Relaxed crystal structures

Sc4BSe3 (Cmmm), relaxed in r2SCAN:
{"group": "Cmmm", "cell": {"a": 7.661, "b": 10.724, "c": 3.73}, "sites": [["Sc", "4g", 0.2844, 0, 0], ["Sc", "4j", 0, 0.2762, 0.5], ["B", "2c", 0.5, 0, 0.5], ["Se", "2d", 0, 0, 0.5], ["Se", "4e", 0.25, 0.25, 0]]}

Sc4BSe3 (R-3m), relaxed in r2SCAN:
{"group": "R-3m", "cell": {"a": 3.743, "c": 38.061}, "sites": [["B", "3a", 0, 0, 0], ["Sc", "6c", 0, 0, 0.1232], ["Se", "6c", 0, 0, 0.2518], ["Sc", "6c", 0, 0, 0.365], ["Se", "3b", 0, 0, 0.5]]}

Sc2BiSe (I41/amd), relaxed in r2SCAN:
{"group": "I4_1/amd", "origin": 1, "cell": {"a": 5.778, "c": 11.444}, "sites": [["Bi", "4a", 0, 0, 0], ["Se", "4b", 0, 0, 0.5], ["Sc", "8e", 0, 0, 0.2607]]}
